Relaxed structures from a DFT study of B on N's site in ScAl7N8 (Cm)

They can include metastable forms and reference structures, such as a clean host or a free molecule. Learned potentials proposed many of the starting structures, and made any amorphous part.

A periodic cell (Al28BN31Sc4, charge -2), relaxed in r2SCAN:
64
Lattice="-5.0116 6.3218 5.4805 5.0116 6.3218 -5.4805 -5.0257 6.3218 -5.484" pbc="T T T"
Al 0.041 11.019 -8.184
N -0.621 9.451 -7.391
Al -2.449 12.641 -7.362
Al -2.506 9.453 -7.303
N -0.532 12.642 -7.324
B 2.105 6.321 -5.474
Sc 0.031 9.4 -5.465
Al -4.982 9.506 -5.457
N -3.05 9.473 -5.48
N 2.095 9.556 -5.47
Sc -4.972 12.643 -5.494
N -2.905 12.642 -5.512
Al -4.982 15.777 -5.458
N -3.05 15.812 -5.481
Al 0.046 6.321 -5.438
Al -2.444 11.049 -4.586
Al -2.444 14.235 -4.587
N -0.7 7.797 -4.465
Al -2.573 7.854 -4.54
Al 2.591 7.991 -4.491
N -5.594 11.006 -4.5
N -0.565 11.117 -4.546
N -5.594 14.278 -4.5
N -5.542 8.088 -4.436
N -5.541 17.194 -4.436
N -3.08 11.024 -2.811
Al 0.05 11.067 -2.775
N -3.08 14.261 -2.811
N -3.081 4.725 -2.688
N 1.925 4.7 -2.671
Al 0.011 4.756 -2.746
Al -4.972 7.943 -2.703
N -3.081 7.916 -2.688
Al 0.011 7.884 -2.746
N 1.924 7.939 -2.67
Al -4.989 11.073 -2.731
Al -4.989 14.211 -2.73
N -0.566 12.642 -2.073
N -0.62 6.32 -1.925
N -5.633 9.512 -1.91
Al -2.471 12.643 -1.944
Al -2.439 3.135 -1.818
N -0.525 3.147 -1.827
Al -2.504 6.32 -1.83
Al -7.517 9.509 -1.824
Al -2.439 9.506 -1.818
N -0.526 9.493 -1.829
Al -7.536 12.642 -1.789
N -5.624 12.642 -1.835
Al -4.992 6.32 0.01
N -3.045 6.32 0.016
N -2.916 9.406 0.011
Sc -4.98 9.563 0.015
N -8.138 12.642 -0.003
Sc -0.374 12.641 -0.006
Al -2.447 4.762 0.945
N -5.576 7.845 0.934
Al -2.447 7.878 0.945
Al -7.584 11.108 0.941
Al -2.421 10.971 0.989
N -5.712 11.165 1.016
N -3.065 4.749 2.745
Al -4.962 7.896 2.706
N -3.065 7.892 2.744

A periodic cell (Al28BN31Sc4, atomic moments summing to 1.1 μB), relaxed in r2SCAN:
64
Lattice="-5.0116 6.3218 5.4805 5.0116 6.3218 -5.4805 -5.0257 6.3218 -5.484" pbc="T T T"
Al 0.056 11.03 -8.174
N -0.631 9.465 -7.402
Al -2.514 9.453 -7.302
Al -2.441 12.643 -7.321
N -0.526 12.642 -7.315
B 2.026 6.328 -5.453
Sc 4.85 6.322 -5.464
Sc 0.012 9.437 -5.471
Al -4.97 9.51 -5.471
N -3.039 9.476 -5.476
N 2.089 9.493 -5.47
Sc -5.003 12.643 -5.491
N -2.931 12.642 -5.495
Al -4.974 15.775 -5.471
N -3.042 15.809 -5.473
Al -2.455 11.057 -4.582
Al -2.457 14.226 -4.58
N -0.654 7.795 -4.492
Al -2.541 7.875 -4.533
N -5.511 8.061 -4.45
N -5.614 10.984 -4.513
N -0.576 11.135 -4.519
N -5.614 14.301 -4.512
N -5.518 17.227 -4.453
Al 2.666 8.035 -4.413
Al -5.012 11.048 -2.755
N -3.098 11.018 -2.792
Al 0.024 11.066 -2.753
Al -5.012 14.235 -2.752
N -3.098 14.265 -2.789
N -3.066 4.724 -2.695
N 1.933 4.722 -2.677
Al 0.018 4.761 -2.748
Al -4.954 7.934 -2.693
N -3.065 7.916 -2.694
Al 0.019 7.878 -2.749
N 1.934 7.92 -2.674
Al -2.526 12.64 -2.02
N -0.638 12.641 -1.988
N -0.612 6.32 -1.937
N -5.643 9.498 -1.921
N -5.636 12.641 -1.889
Al -2.433 3.144 -1.823
N -0.524 3.156 -1.83
Al -2.492 6.32 -1.833
Al -7.527 9.51 -1.819
Al -2.432 9.495 -1.824
N -0.524 9.483 -1.831
Al -7.535 12.642 -1.836
Al -4.991 6.32 0.019
N -3.043 6.321 0.011
Sc -5 9.522 0.009
N -2.923 9.47 0.01
N -8.06 12.641 -0.01
Al -5.132 12.639 -0.043
Al -2.463 4.749 0.94
Al -2.463 7.892 0.941
Al -7.551 11.086 0.948
N -5.59 7.825 0.962
N -5.667 11.163 0.99
Al -2.351 10.928 1.064
N -3.09 4.748 2.743
Al -4.988 7.894 2.727
N -3.091 7.893 2.743

A periodic cell (Al28BN31Sc4, charge +2), relaxed in r2SCAN:
64
Lattice="-5.0116 6.3218 5.4805 5.0116 6.3218 -5.4805 -5.0257 6.3218 -5.484" pbc="T T T"
Al 0.022 11.04 -8.074
N -0.624 9.441 -7.377
Al -2.411 12.642 -7.276
N -0.521 12.663 -7.289
Al -2.522 15.805 -7.338
Al -2.501 9.41 -7.238
Al -0.659 6.462 -5.588
Sc 0.03 9.491 -5.456
N 2.113 9.463 -5.507
N -2.964 12.656 -5.478
N -3.05 15.762 -5.512
N -3.102 9.488 -5.438
Al -2.447 14.213 -4.57
N -0.727 7.909 -4.481
N -5.58 8.002 -4.498
Al -2.576 7.973 -4.463
Al 2.603 7.99 -4.492
N -5.624 10.966 -4.506
Al -2.488 11.088 -4.544
N -0.609 11.186 -4.512
N -5.621 14.29 -4.515
N -5.288 17.246 -4.471
Al 0.009 7.879 -2.775
N 1.93 7.866 -2.75
Al -5.02 11.05 -2.753
Al -0.032 11.08 -2.751
Al -4.997 14.247 -2.767
N -3.09 14.283 -2.779
N -3.081 4.729 -2.682
Al 0.242 4.819 -2.74
Al -4.994 7.932 -2.691
N -3.11 7.917 -2.678
N -3.111 11.054 -2.707
N 2.11 4.689 -2.592
N -0.601 6.297 -2.003
Al -7.554 12.608 -1.953
N -5.677 12.657 -1.958
Al -2.409 3.172 -1.857
N -0.496 3.229 -1.911
N -5.646 9.502 -1.9
N -0.54 9.473 -1.852
Al -2.607 12.696 -1.913
N -0.703 12.678 -1.939
Al -2.487 6.319 -1.848
Al -2.444 9.485 -1.814
Al 0.016 9.373 -0.052
Al 0.009 3.197 -0.012
N -3.026 6.3 0.004
Sc -0.01 6.303 -0.024
Al -4.975 6.357 0.029
N -2.86 9.446 0.028
Sc -4.946 9.608 0.017
N -7.842 12.599 0.006
B -3.478 12.28 0.226
N -4.634 11.573 0.803
Al -2.467 4.725 0.927
N -5.573 7.89 0.944
Al -2.469 7.86 0.948
Al -8.175 10.992 0.96
Al -2.221 10.859 1.131
N -3.138 4.717 2.723
Al -5.009 7.921 2.712
N -3.117 7.88 2.756
Sc -5.046 6.37 5.435

A periodic cell (Al28BN31Sc4, charge +2, atomic moments summing to 1.1 μB), relaxed in r2SCAN:
64
Lattice="-5.0116 6.3218 5.4805 5.0116 6.3218 -5.4805 -5.0257 6.3218 -5.484" pbc="T T T"
Al -0.007 11.049 -8.083
N -0.625 9.444 -7.386
Al -2.501 9.423 -7.259
Al -2.412 12.658 -7.272
N -0.524 12.67 -7.287
Al -0.757 6.435 -5.531
N -3.113 9.484 -5.463
Sc 0.035 9.484 -5.466
N 2.115 9.465 -5.5
N -2.963 12.651 -5.475
N -3.056 15.765 -5.486
B 1.55 6.07 -5.25
Al -2.484 11.077 -4.562
Al -2.448 14.203 -4.551
N -0.733 7.916 -4.468
N -5.603 7.999 -4.5
Al -2.579 8 -4.454
Al 2.549 7.959 -4.469
N -5.623 10.973 -4.499
N -0.602 11.174 -4.52
N -5.608 14.288 -4.502
N -5.332 17.277 -4.493
Al 0.236 4.847 -2.764
Al 0.016 7.887 -2.763
Al -0.015 11.072 -2.759
Al -4.983 14.237 -2.75
N -3.104 4.722 -2.679
Al -5.009 7.937 -2.697
N -3.123 7.913 -2.682
N 1.93 7.895 -2.691
N -3.1 11.022 -2.747
Al -5.007 11.051 -2.748
N -3.074 14.241 -2.739
N 2.116 4.71 -2.637
N -0.611 6.304 -2
Al -7.538 12.613 -1.968
N -0.659 12.671 -1.951
N -0.495 3.239 -1.927
N -5.643 9.51 -1.893
Al -2.552 12.618 -1.916
N -5.65 12.658 -1.911
Al -2.412 3.163 -1.848
Al -2.497 6.316 -1.846
Al -7.53 9.489 -1.838
Al -2.442 9.475 -1.825
N -0.54 9.478 -1.849
Sc -0.002 0.075 -0.06
Al -0.011 3.199 -0.013
N -3.023 6.296 0.006
Sc -0.007 6.303 -0.026
Al -4.973 6.353 0.028
N -2.857 9.418 0.015
Al 0.009 9.378 -0.049
Sc -4.937 9.606 0.011
N -7.813 12.591 0.017
N -4.617 11.582 0.777
Al -2.466 4.718 0.928
Al -2.458 7.85 0.944
N -5.575 7.887 0.942
Al -8.18 10.989 0.973
Al -2.254 10.832 1.076
N -3.123 4.72 2.729
Al -5.002 7.925 2.702
N -3.107 7.883 2.751

A periodic cell (Al28BN31Sc4, charge +4), relaxed in r2SCAN:
64
Lattice="-5.0116 6.3218 5.4805 5.0116 6.3218 -5.4805 -5.0257 6.3218 -5.484" pbc="T T T"
Al 0.038 11.057 -8.162
N -0.65 9.5 -7.396
Al -2.519 9.5 -7.304
N -0.536 12.645 -7.276
Al -2.436 12.655 -7.275
Al -2.555 15.831 -7.29
Sc -4.904 6.339 -5.477
Al -4.984 9.517 -5.477
Sc 0.005 9.489 -5.474
N 2.085 9.524 -5.475
N -2.979 12.653 -5.451
Al -4.953 15.813 -5.458
N -3.055 9.502 -5.446
N -3.027 15.797 -5.447
Al -2.463 11.086 -4.617
N -0.606 7.836 -4.483
Al -2.493 7.947 -4.527
N -5.564 7.989 -4.5
N -5.59 10.986 -4.489
N -0.626 11.158 -4.458
Al -2.479 14.208 -4.527
N -5.657 14.386 -4.505
N -5.535 17.328 -4.484
Al 2.688 8.238 -4.346
Al 0.074 7.84 -2.756
N -3.088 4.719 -2.697
Al 0.025 4.772 -2.726
N 1.938 4.783 -2.714
Al -4.995 7.9 -2.697
N -3.097 7.865 -2.747
N 1.958 7.889 -2.708
Al -5.117 11.046 -2.717
Al 0.044 11.078 -2.735
Al -5.02 14.277 -2.73
N -3.099 14.259 -2.707
N -3.103 11.006 -2.431
N -0.624 6.327 -1.935
Al -2.285 9.273 -1.941
N -5.688 9.47 -1.944
Al -7.513 12.672 -1.928
N -5.596 12.663 -1.879
N -0.572 12.665 -1.907
Al -2.393 12.756 -1.941
Al -2.421 3.184 -1.817
N -0.518 3.178 -1.817
Al -2.502 6.29 -1.844
N -0.456 9.454 -1.833
B -3.121 11 -0.928
N -2.978 9.728 -0.183
Al -5 6.324 0.043
N -3.04 6.369 0.009
Sc -0.025 6.359 0.002
Sc -5.154 9.461 0.006
N -7.798 12.647 -0.022
Al -5.685 12.639 -0.008
Al -2.456 4.789 0.936
N -5.613 7.799 1.014
Al -2.468 7.896 0.962
Al -7.524 11.018 1.006
N -5.636 11.126 1.007
Al -2.329 11.026 1.096
N -3.078 4.763 2.738
N -3.091 7.945 2.727
Al -4.979 7.933 2.752

A periodic cell (Al28BN31Sc4, charge -1, atomic moments summing to 0.6 μB), relaxed in r2SCAN:
64
Lattice="-5.0116 6.3218 5.4805 5.0116 6.3218 -5.4805 -5.0257 6.3218 -5.484" pbc="T T T"
Al 0.04 11.024 -8.184
N -0.627 9.459 -7.395
Al -2.509 9.449 -7.291
Al -2.444 12.64 -7.343
N -0.529 12.644 -7.321
B 2.067 6.306 -5.457
Sc 4.748 6.323 -5.473
Sc 0.018 9.416 -5.468
Al -4.961 9.513 -5.463
N -3.031 9.475 -5.461
N 2.088 9.534 -5.475
Sc -4.987 12.644 -5.494
N -2.917 12.646 -5.504
Al -4.99 15.777 -5.466
N -3.057 15.807 -5.496
Al -2.448 11.065 -4.568
Al -2.453 14.238 -4.593
N -0.658 7.772 -4.49
Al -2.544 7.856 -4.535
Al 2.664 8.023 -4.496
N -5.598 10.996 -4.504
N -0.571 11.126 -4.531
N -5.608 14.288 -4.505
N -5.505 8.08 -4.443
N -5.551 17.211 -4.448
Al 0.022 7.873 -2.757
N -3.082 11.051 -2.772
Al 0.037 11.065 -2.764
N -3.095 14.289 -2.818
N -3.082 4.731 -2.693
Al 0.008 4.752 -2.744
Al -4.955 7.94 -2.697
N -3.064 7.921 -2.69
N 1.939 7.917 -2.712
Al -4.997 11.065 -2.738
Al -5.006 14.225 -2.742
N 1.921 4.702 -2.645
N -0.599 12.639 -2.029
Al -2.497 12.706 -1.971
N -0.616 6.319 -1.933
N -5.638 9.504 -1.919
N -5.63 12.64 -1.857
N -0.526 3.149 -1.822
Al -2.439 3.152 -1.825
Al -2.498 6.323 -1.832
Al -7.523 9.502 -1.839
Al -2.433 9.507 -1.817
N -0.522 9.482 -1.837
Al -7.535 12.638 -1.807
Al -4.992 6.317 0.013
N -3.043 6.322 0.014
N -2.922 9.436 0.012
Sc -4.994 9.533 0.011
N -8.107 12.639 -0.003
Al -5.041 12.594 0.001
Al -2.453 4.758 0.941
Al -2.457 7.887 0.945
Al -7.58 11.088 0.942
N -5.585 7.829 0.951
N -5.713 11.137 1.012
Al -2.423 10.955 1.052
N -3.077 4.748 2.74
Al -4.974 7.895 2.72
N -3.078 7.89 2.749

A periodic cell (Al28BN31Sc4, charge +1, atomic moments summing to 1.7 μB), relaxed in r2SCAN:
64
Lattice="-5.0116 6.3218 5.4805 5.0116 6.3218 -5.4805 -5.0257 6.3218 -5.484" pbc="T T T"
Al 0.04 11.04 -8.18
N -0.634 9.472 -7.409
Al -2.514 9.454 -7.301
Al -2.441 12.642 -7.315
N -0.531 12.642 -7.313
Al -0.271 6.32 -5.46
B 1.976 6.32 -5.466
Al -4.983 9.504 -5.471
N -3.051 9.475 -5.474
Sc 0.002 9.459 -5.478
N 2.077 9.518 -5.485
Sc -5.011 12.642 -5.488
N -2.941 12.642 -5.493
Al -4.983 15.78 -5.471
N -3.051 15.809 -5.474
Al -2.461 11.059 -4.582
Al -2.461 14.225 -4.582
N -0.654 7.824 -4.471
Al -2.536 7.9 -4.52
N -5.551 8.023 -4.472
N -5.608 10.977 -4.502
N -0.584 11.142 -4.513
N -5.608 14.306 -4.501
N -5.551 17.261 -4.472
Al 2.637 8.1 -4.424
N -3.084 11.028 -2.773
Al 0.041 11.057 -2.76
N -3.084 14.256 -2.773
N -3.08 4.723 -2.702
N 1.935 4.729 -2.693
Al 0.02 4.759 -2.733
Al -4.971 7.922 -2.699
N -3.079 7.917 -2.702
Al 0.02 7.881 -2.733
N 1.935 7.911 -2.693
Al -4.998 11.043 -2.744
Al -4.998 14.24 -2.744
Al -2.442 12.642 -2.068
N -0.588 12.642 -1.985
N -0.618 6.32 -1.936
N -5.645 9.49 -1.929
N -5.589 12.642 -1.851
Al -2.428 3.155 -1.83
N -0.52 3.155 -1.827
Al -2.501 6.32 -1.838
Al -7.526 9.508 -1.821
Al -2.428 9.486 -1.83
N -0.52 9.485 -1.828
Al -7.514 12.642 -1.848
Al -4.992 6.32 0.019
N -3.042 6.32 0.007
N -2.934 9.444 -0.005
Sc -5.01 9.503 0.003
N -7.991 12.642 -0.005
Sc -0.065 12.642 -0.005
Al -2.457 4.76 0.938
Al -2.457 7.88 0.938
N -5.596 7.82 0.968
Al -7.548 11.062 0.961
N -5.666 11.137 1.009
Al -2.375 10.862 1.057
N -3.074 4.749 2.743
Al -4.97 7.905 2.721
N -3.074 7.891 2.743

A periodic cell (Al28BN31Sc4, charge +3, atomic moments summing to 0.5 μB), relaxed in r2SCAN:
64
Lattice="-5.0116 6.3218 5.4805 5.0116 6.3218 -5.4805 -5.0257 6.3218 -5.484" pbc="T T T"
Al 0.037 11.06 -8.163
N -0.646 9.503 -7.399
Al -2.517 9.504 -7.303
Al -2.435 12.653 -7.271
N -0.533 12.651 -7.28
Al -2.557 15.829 -7.295
Sc -4.954 6.34 -5.485
Al -4.969 9.512 -5.462
Sc -0.005 9.48 -5.475
N 2.076 9.524 -5.468
Al -4.955 15.814 -5.465
N -3.033 15.8 -5.45
N -3.031 9.49 -5.437
N -2.97 12.646 -5.442
Al -2.462 11.08 -4.571
N -0.56 7.778 -4.515
Al -2.458 7.896 -4.544
N -5.56 7.999 -4.489
N -5.588 10.984 -4.486
N -0.613 11.158 -4.467
Al -2.469 14.216 -4.528
N -5.654 14.387 -4.509
N -5.534 17.318 -4.481
Al 2.684 8.215 -4.355
Al 0.068 7.835 -2.759
N -3.093 4.725 -2.687
Al 0.015 4.767 -2.712
N 1.936 4.784 -2.723
Al -4.978 7.907 -2.697
N -3.07 7.883 -2.745
N 1.952 7.883 -2.707
Al -5.096 11.048 -2.704
Al 0.052 11.084 -2.741
Al -5.023 14.28 -2.741
N -3.096 14.253 -2.702
N -3.109 11.015 -2.483
N -5.699 9.464 -1.955
N -0.619 6.327 -1.919
Al -2.295 9.329 -1.922
Al -7.515 12.682 -1.901
N -5.618 12.68 -1.901
Al -2.401 12.729 -1.929
N -0.576 12.666 -1.931
Al -2.424 3.183 -1.81
N -0.517 3.173 -1.801
Al -2.499 6.301 -1.837
N -0.456 9.461 -1.847
B -3.352 11.018 -0.899
N -2.962 9.69 -0.156
Al -4.996 6.333 0.042
N -3.037 6.374 0.013
Sc -0.02 6.36 0.018
Sc -5.135 9.506 -0.005
N -7.876 12.64 -0.026
Al -5.428 12.559 -0.041
Al -2.451 4.792 0.942
Al -2.48 7.936 0.943
N -5.604 7.816 1
Al -7.547 11.047 0.996
Al -2.333 11.026 1.068
N -5.688 11.119 1.053
N -3.074 4.768 2.741
Al -4.977 7.936 2.742
N -3.092 7.954 2.727

A periodic cell (Al28BN31Sc4, charge -2), relaxed in r2SCAN:
64
Lattice="-5.0116 6.3218 5.4805 5.0116 6.3218 -5.4805 -5.0257 6.3218 -5.484" pbc="T T T"
Al -0.027 11.06 -8.226
N -0.636 9.486 -7.407
Al -2.51 9.466 -7.338
Al -2.646 12.646 -7.332
N -0.622 12.644 -7.333
N 1.981 6.323 -5.474
Al -5.011 9.504 -5.488
N -3.05 9.486 -5.481
Sc 0.011 9.497 -5.491
N 2.078 9.494 -5.513
Al -0.062 12.645 -5.485
Al -5.011 15.786 -5.488
N -3.05 15.804 -5.48
Al 0.02 6.323 -5.425
N -2.865 12.644 -5.444
Sc -4.947 12.645 -5.318
Al 2.568 7.936 -4.568
N -0.591 7.844 -4.528
Al -2.471 7.891 -4.525
N -5.596 7.988 -4.53
N -5.641 10.919 -4.451
Al -2.46 11.063 -4.537
N -0.595 11.147 -4.491
Al -2.46 14.225 -4.538
N -5.641 14.371 -4.451
N -5.595 17.301 -4.53
N 1.991 4.679 -2.79
N 1.991 7.968 -2.791
N -3.139 4.72 -2.743
Al 0.064 4.721 -2.718
Al -5.039 7.907 -2.746
N -3.139 7.925 -2.742
Al 0.064 7.925 -2.719
Al -4.996 11.031 -2.725
N -3.09 11.047 -2.729
Al 0.033 11.105 -2.748
N -3.089 14.242 -2.729
Al -4.995 14.257 -2.725
N -0.641 12.645 -1.953
N -0.525 3.085 -1.851
Al -2.432 3.185 -1.851
Al -7.521 9.503 -1.857
N -5.648 9.481 -1.926
Al -2.432 9.461 -1.852
N -0.525 9.561 -1.852
Al -2.521 12.644 -1.854
Al -2.481 6.322 -1.802
B -0.499 6.323 -1.789
Al -7.445 12.644 -1.833
N -5.534 12.644 -1.818
N -3.15 6.325 0.047
Sc -5.001 9.469 -0.01
N -2.934 9.474 -0.033
N -7.951 12.645 -0.009
Al -2.472 4.75 0.917
Al -2.472 7.897 0.919
Al -2.442 11.031 0.912
N -5.606 7.82 0.99
Al -7.482 11.078 0.954
N -5.602 11.123 0.953
Al -4.978 7.863 2.733
N -3.074 4.774 2.753
N -3.073 7.871 2.755
Sc -4.997 6.323 5.456

A periodic cell (Al28BN31Sc4), relaxed in r2SCAN:
64
Lattice="-5.0116 6.3218 5.4805 5.0116 6.3218 -5.4805 -5.0257 6.3218 -5.484" pbc="T T T"
Al -0.032 11.017 -8.21
N -0.614 9.432 -7.405
Al -2.475 9.427 -7.31
Al -2.483 12.639 -7.324
N -0.545 12.639 -7.301
Sc -5.011 6.317 -5.481
N -2.932 6.317 -5.459
Al -4.977 9.472 -5.451
N -3.021 9.466 -5.462
Sc -0.019 9.465 -5.469
N 2.057 9.485 -5.482
N -2.995 12.639 -5.501
Al -4.977 15.805 -5.451
N -3.021 15.811 -5.462
Al 0.041 6.318 -5.407
N 1.987 6.317 -5.448
Al -0.008 12.639 -5.448
Al 2.575 7.928 -4.551
Al -2.483 7.883 -4.491
N -5.597 7.992 -4.502
N -5.594 10.991 -4.52
Al -2.493 11.081 -4.545
N -0.604 11.149 -4.495
Al -2.493 14.197 -4.545
N -5.594 14.286 -4.521
N -5.597 17.285 -4.502
N -0.585 7.796 -4.41
Al 0.166 4.564 -2.696
N -3.158 4.694 -2.719
N 2.04 4.68 -2.735
Al -5.044 7.939 -2.73
N -3.158 7.94 -2.72
N 2.039 7.954 -2.734
Al 0.164 8.068 -2.696
Al -4.975 11.068 -2.749
N -3.077 11.054 -2.729
Al 0.033 11.117 -2.736
Al -4.975 14.209 -2.749
N -3.077 14.224 -2.728
B -0.667 6.316 -2.201
N -5.625 9.523 -1.924
N -0.632 12.639 -1.927
N -0.516 3.063 -1.805
Al -2.446 3.155 -1.83
Al -2.696 6.317 -1.816
Al -7.487 9.528 -1.829
Al -2.446 9.479 -1.83
N -0.516 9.571 -1.805
Al -7.442 12.639 -1.81
N -5.53 12.639 -1.791
Al -2.512 12.639 -1.838
Sc -0.071 6.317 -0.162
N -3.079 6.317 0.05
Sc -5.031 9.491 0.013
N -2.955 9.471 -0.002
Al -2.46 4.728 0.944
Al -2.46 7.906 0.944
Al -2.437 11.028 0.929
N -5.616 7.807 0.986
Al -7.494 11.073 0.99
N -5.597 11.162 1.071
Al -4.979 7.839 2.744
N -3.065 4.769 2.758
N -3.065 7.864 2.758

A periodic cell (Al28BN31Sc4, charge +2), relaxed in r2SCAN:
64
Lattice="-5.0116 6.3218 5.4805 5.0116 6.3218 -5.4805 -5.0257 6.3218 -5.484" pbc="T T T"
Al -0.049 10.991 -8.163
Al -2.469 9.41 -7.285
N -0.612 9.406 -7.345
Al -2.425 12.638 -7.268
N -0.525 12.638 -7.282
N -2.989 6.318 -5.469
Sc 4.978 6.316 -5.457
N -3.036 12.638 -5.481
N 2.035 6.317 -5.443
Sc -0.083 9.39 -5.395
Al -4.942 9.483 -5.417
N -2.987 9.456 -5.435
N 2.007 9.46 -5.447
Al -4.942 15.796 -5.416
N -2.987 15.822 -5.435
Al -2.576 7.852 -4.454
Al 2.596 7.934 -4.53
N -5.584 8.019 -4.472
N -5.58 11.002 -4.504
Al -2.473 11.09 -4.53
N -0.564 11.147 -4.504
Al -2.473 14.188 -4.531
N -5.58 14.275 -4.505
N -5.586 17.259 -4.473
N -0.615 5.037 -4.278
N -0.615 7.599 -4.277
B -0.968 6.318 -3.393
N -3.197 4.628 -2.688
Al 0.234 4.633 -2.65
N 2.063 4.708 -2.695
N 2.062 7.925 -2.695
Al -5.06 7.964 -2.681
N -3.196 8.003 -2.688
Al -4.958 11.066 -2.733
N -3.058 11.061 -2.716
Al 0.045 11.094 -2.729
Al -4.958 14.211 -2.734
N -3.058 14.216 -2.716
Al 0.235 8.002 -2.65
Al -2.71 6.315 -2.02
N -5.623 9.55 -1.864
Al -2.476 12.638 -1.852
N -0.607 12.639 -1.927
Al -2.483 3.14 -1.794
N -0.519 3.172 -1.78
Al -7.48 9.545 -1.804
Al -2.483 9.493 -1.795
N -0.518 9.462 -1.78
Al -7.464 12.639 -1.808
N -5.532 12.64 -1.785
N -2.927 6.317 -0.065
Sc -0.116 6.317 -0.118
Al -4.932 6.318 0.014
N -3.004 9.495 0.033
Al -4.862 12.639 -0.037
Sc -5.093 9.567 0.087
Al -2.462 4.715 0.937
Al -2.461 7.919 0.937
N -5.576 7.81 0.976
Al -2.417 11.021 0.951
Al -7.588 11.104 1.027
N -3.064 4.761 2.753
Al -4.967 7.863 2.751
N -3.064 7.872 2.753

A periodic cell (Al28BN31Sc4, charge +4), relaxed in r2SCAN:
64
Lattice="-5.0116 6.3218 5.4805 5.0116 6.3218 -5.4805 -5.0257 6.3218 -5.484" pbc="T T T"
Al -0.025 10.964 -8.201
N -0.601 9.424 -7.368
Al -2.465 9.426 -7.291
Al -2.368 12.645 -7.267
N -0.388 12.644 -7.268
N -2.983 6.323 -5.462
N 2.045 6.322 -5.466
Sc 4.967 6.323 -5.478
N -3.017 12.646 -5.5
Sc -0.077 9.42 -5.423
Al -4.956 9.497 -5.43
N -2.989 9.468 -5.444
N 1.999 9.468 -5.448
Al -4.956 15.793 -5.429
N -2.989 15.822 -5.445
Al -2.632 7.881 -4.506
Al 2.597 7.935 -4.54
N -5.577 8.027 -4.481
N -5.591 11.018 -4.529
Al -2.492 11.09 -4.525
N -0.596 11.125 -4.48
Al -2.491 14.201 -4.525
N -5.591 14.272 -4.528
N -5.577 17.263 -4.481
N -0.605 5.077 -4.307
N -0.605 7.568 -4.307
B -0.671 6.323 -3.553
Al -4.965 11.074 -2.762
Al -4.965 14.215 -2.761
Al 0.222 4.557 -2.663
N -3.113 4.714 -2.698
N 2.041 4.741 -2.688
N -3.113 7.932 -2.698
N 2.042 7.905 -2.689
Al -5.037 8.002 -2.72
Al 0.222 8.089 -2.664
N -3.071 11.054 -2.719
Al 0.044 11.099 -2.718
N -3.072 14.235 -2.719
N -5.611 9.544 -1.889
Al -2.47 12.645 -1.88
N -0.607 12.644 -1.939
Al -2.479 3.15 -1.795
N -0.533 3.161 -1.776
Al -3.172 6.323 -1.788
Al -7.476 9.542 -1.811
Al -2.477 9.496 -1.795
N -0.532 9.486 -1.776
Al -7.478 12.645 -1.819
N -5.551 12.644 -1.839
Al -4.829 12.645 -0.159
Sc -0.106 6.323 -0.127
N -3.013 9.5 0.032
Al -5.002 6.323 0.134
N -3.019 6.324 0.053
Sc -5.089 9.547 0.057
Al -2.415 11.032 0.942
Al -2.474 4.715 0.963
N -5.607 7.843 1.001
Al -2.474 7.932 0.964
Al -7.644 11.086 0.974
N -3.069 4.753 2.769
Al -4.968 7.869 2.763
N -3.07 7.893 2.769

A periodic cell (Al28BN31Sc4, charge -1, atomic moments summing to 0.7 μB), relaxed in r2SCAN:
64
Lattice="-5.0116 6.3218 5.4805 5.0116 6.3218 -5.4805 -5.0257 6.3218 -5.484" pbc="T T T"
Al -0.033 11.04 -8.226
N -0.629 9.464 -7.412
Al -2.496 9.449 -7.324
Al -2.547 12.645 -7.337
N -0.584 12.645 -7.322
N -2.93 6.323 -5.478
N 1.978 6.323 -5.464
Al -4.997 9.489 -5.471
N -3.041 9.477 -5.472
Sc 0 9.494 -5.489
N 2.071 9.496 -5.501
N -2.934 12.645 -5.482
Al -0.05 12.645 -5.464
Al -4.997 15.801 -5.471
N -3.041 15.813 -5.472
Al 0.023 6.323 -5.417
Al 2.569 7.934 -4.567
N -0.58 7.838 -4.487
Al -2.468 7.887 -4.51
N -5.599 7.99 -4.522
N -5.617 10.958 -4.484
Al -2.484 11.075 -4.543
N -0.61 11.15 -4.494
Al -2.484 14.214 -4.543
N -5.617 14.332 -4.484
N -5.599 17.299 -4.522
N 2.015 4.687 -2.765
N 2.015 7.958 -2.765
Al 0.112 4.642 -2.719
N -3.152 4.711 -2.733
Al -5.045 7.927 -2.745
N -3.152 7.935 -2.733
Al 0.112 8.004 -2.719
Al -4.986 11.052 -2.738
N -3.084 11.051 -2.728
Al 0.032 11.117 -2.748
Al -4.986 14.237 -2.738
N -3.084 14.238 -2.728
B -0.616 6.323 -1.978
N -5.64 9.504 -1.932
N -0.637 12.645 -1.94
N -0.518 3.074 -1.832
Al -2.434 3.177 -1.843
Al -2.616 6.323 -1.796
Al -7.507 9.518 -1.843
Al -2.434 9.469 -1.844
N -0.518 9.572 -1.832
Al -7.44 12.645 -1.825
N -5.529 12.645 -1.808
Al -2.517 12.645 -1.846
Sc -0.001 6.323 -0.002
Sc -5.012 9.474 -0.008
N -2.94 9.472 -0.021
Sc -10.017 12.645 -0.017
N -3.136 6.323 0.061
Al -2.467 4.742 0.93
Al -2.467 7.904 0.931
Al -2.443 11.033 0.914
N -5.621 7.817 0.987
Al -7.48 11.081 0.971
N -5.591 11.13 0.994
Al -4.979 7.851 2.732
N -3.07 4.775 2.752
N -3.07 7.871 2.752
